Relaxed crystal structures

FeNbBr8 (Cmcm), relaxed in r2SCAN+rVV10:
{"group": "Cmcm", "cell": {"a": 8.118, "b": 17.987, "c": 8.565}, "sites": [["Fe", "4c", 0, 0.1876, 0.25], ["Nb", "4c", 0, 0.3918, 0.25], ["Br", "8f", 0, 0.1162, 0.0285], ["Br", "8f", 0, 0.3695, 0.5342], ["Br", "8g", 0.2264, 0.2735, 0.25], ["Br", "8g", 0.2265, 0.4775, 0.25]]}

FeNbO4 (P2/c), relaxed in r2SCAN+rVV10:
{"group": "P2/c", "cell": {"a": 5.048, "b": 4.9, "c": 5.44, "beta": 104.07}, "sites": [["Fe", "2f", 0.5, 0.6727, 0.25], ["Nb", "2e", 0, 0.1902, 0.25], ["O", "4g", 0.2373, 0.0303, 0.606], ["O", "4g", 0.2512, 0.4771, 0.4078]]}

FeNbO4 (P2/c), relaxed in r2SCAN+rVV10:
{"group": "P2/c", "cell": {"a": 4.644, "b": 5.606, "c": 4.972, "beta": 89.38}, "sites": [["Fe", "2f", 0.5, 0.6735, 0.25], ["Nb", "2e", 0, 0.1871, 0.25], ["O", "4g", 0.2263, 0.112, 0.9231], ["O", "4g", 0.269, 0.3868, 0.4198]]}

FeOBr (Pca21), relaxed in r2SCAN+U:
{"group": "Pca2_1", "cell": {"a": 5.889, "b": 8.877, "c": 5.268}, "sites": [["Fe", "4a", 0.4075, 0.0925, 0.28], ["O", "4a", 0.3775, 0.0378, 0.6296], ["Br", "4a", 0.5031, 0.3349, 0.1769]]}

FeSBr (Pca21), relaxed in r2SCAN+rVV10:
{"group": "Pca2_1", "cell": {"a": 6.359, "b": 7.814, "c": 6.095}, "sites": [["Fe", "4a", 0.4095, 0.1219, 0.28], ["S", "4a", 0.4292, 0.113, 0.6565], ["Br", "4a", 0.5593, 0.3689, 0.1594]]}

Fe2NBr (Pna21), relaxed in r2SCAN+rVV10:
{"group": "Pna2_1", "cell": {"a": 6.114, "b": 7.312, "c": 5.914}, "sites": [["Fe", "4a", 0.0367, 0.0621, 0.312], ["Fe", "4a", 0.3563, 0.1837, 0.9358], ["N", "4a", 0.061, 0.129, 0.0036], ["Br", "4a", 0.4189, 0.1232, 0.5031]]}

FeSeBr (Pca21), relaxed in r2SCAN+rVV10:
{"group": "Pca2_1", "cell": {"a": 6.559, "b": 7.754, "c": 6.324}, "sites": [["Fe", "4a", 0.4221, 0.1287, 0.28], ["Se", "4a", 0.4196, 0.1366, 0.6649], ["Br", "4a", 0.5827, 0.3716, 0.1653]]}

Fe5Nb2O12 (R3), relaxed in r2SCAN+rVV10:
{"group": "R3", "cell": {"a": 5.094, "c": 27.708}, "sites": [["Fe", "3a", 0, 0, 0.99], ["Fe", "3a", 0, 0, 0.0833], ["Fe", "3a", 0, 0, 0.3351], ["Fe", "3a", 0, 0, 0.4778], ["Nb", "3a", 0, 0, 0.5902], ["Fe", "3a", 0, 0, 0.731], ["Nb", "3a", 0, 0, 0.8395], ["O", "9b", 0.3146, -0.0115, 0.0358], ["O", "9b", 0.3642, 0.3334, 0.1179], ["O", "9b", 0.6018, 0.6268, 0.2011], ["O", "9b", 0.6646, -0.013, 0.2887]]}

Fe5TiNbO12 (R3), relaxed in r2SCAN+rVV10:
{"group": "R3", "cell": {"a": 5.032, "c": 27.674}, "sites": [["Fe", "3a", 0, 0, 0.99], ["Fe", "3a", 0, 0, 0.0921], ["Fe", "3a", 0, 0, 0.3378], ["Fe", "3a", 0, 0, 0.4834], ["Nb", "3a", 0, 0, 0.5895], ["Fe", "3a", 0, 0, 0.7347], ["Ti", "3a", 0, 0, 0.8426], ["O", "9b", 0.3061, -0.0069, 0.0393], ["O", "9b", 0.3612, 0.3319, 0.1213], ["O", "9b", 0.6018, 0.6212, 0.2044], ["O", "9b", 0.6664, -0.0112, 0.292]]}

Fe4Se3Br2 (P4), relaxed in r2SCAN+rVV10:
{"group": "P4", "cell": {"a": 8.542, "c": 5.785}, "sites": [["Fe", "4d", 0.1904, 0.0834, -0.007], ["Fe", "4d", 0.3069, 0.4057, 0], ["Se", "1a", 0, 0, 0.295], ["Se", "1b", 0.5, 0.5, 0.7176], ["Se", "4d", 0.1158, 0.2995, 0.751], ["Br", "4d", 0.3968, 0.1957, 0.2685]]}

Fe5Nb2O12 (P1), relaxed in r2SCAN+U:
{"group": "P1", "cell": {"a": 5.111, "b": 5.125, "c": 9.745, "alpha": 89.75, "beta": 74.99, "gamma": 60.28}, "sites": [["Fe", "1a", 0, 0, 0], ["Fe", "1a", 0.0136, 0.4806, 0.4727], ["Fe", "1a", 0.2126, 0.3823, 0.1712], ["Fe", "1a", 0.4993, 0.7414, 0.2413], ["Fe", "1a", 0.7096, 0.1319, 0.4309], ["Nb", "1a", 0.2201, 0.8751, 0.67], ["Nb", "1a", 0.7304, 0.6177, 0.9169], ["O", "1a", 0.0764, 0.248, 0.821], ["O", "1a", 0.0997, 0.7473, 0.3289], ["O", "1a", 0.2951, 0.5165, 0.568], ["O", "1a", 0.3174, 0.994, 0.0805], ["O", "1a", 0.4198, 0.1327, 0.3287], ["O", "1a", 0.4438, 0.6601, 0.8214], ["O", "1a", 0.5827, 0.4066, 0.0819], ["O", "1a", 0.6055, 0.8548, 0.5661], ["O", "1a", 0.8045, 0.425, 0.3291], ["O", "1a", 0.856, 0.8846, 0.8309], ["O", "1a", 0.9047, 0.671, 0.0846], ["O", "1a", 0.9582, 0.1612, 0.5673]]}
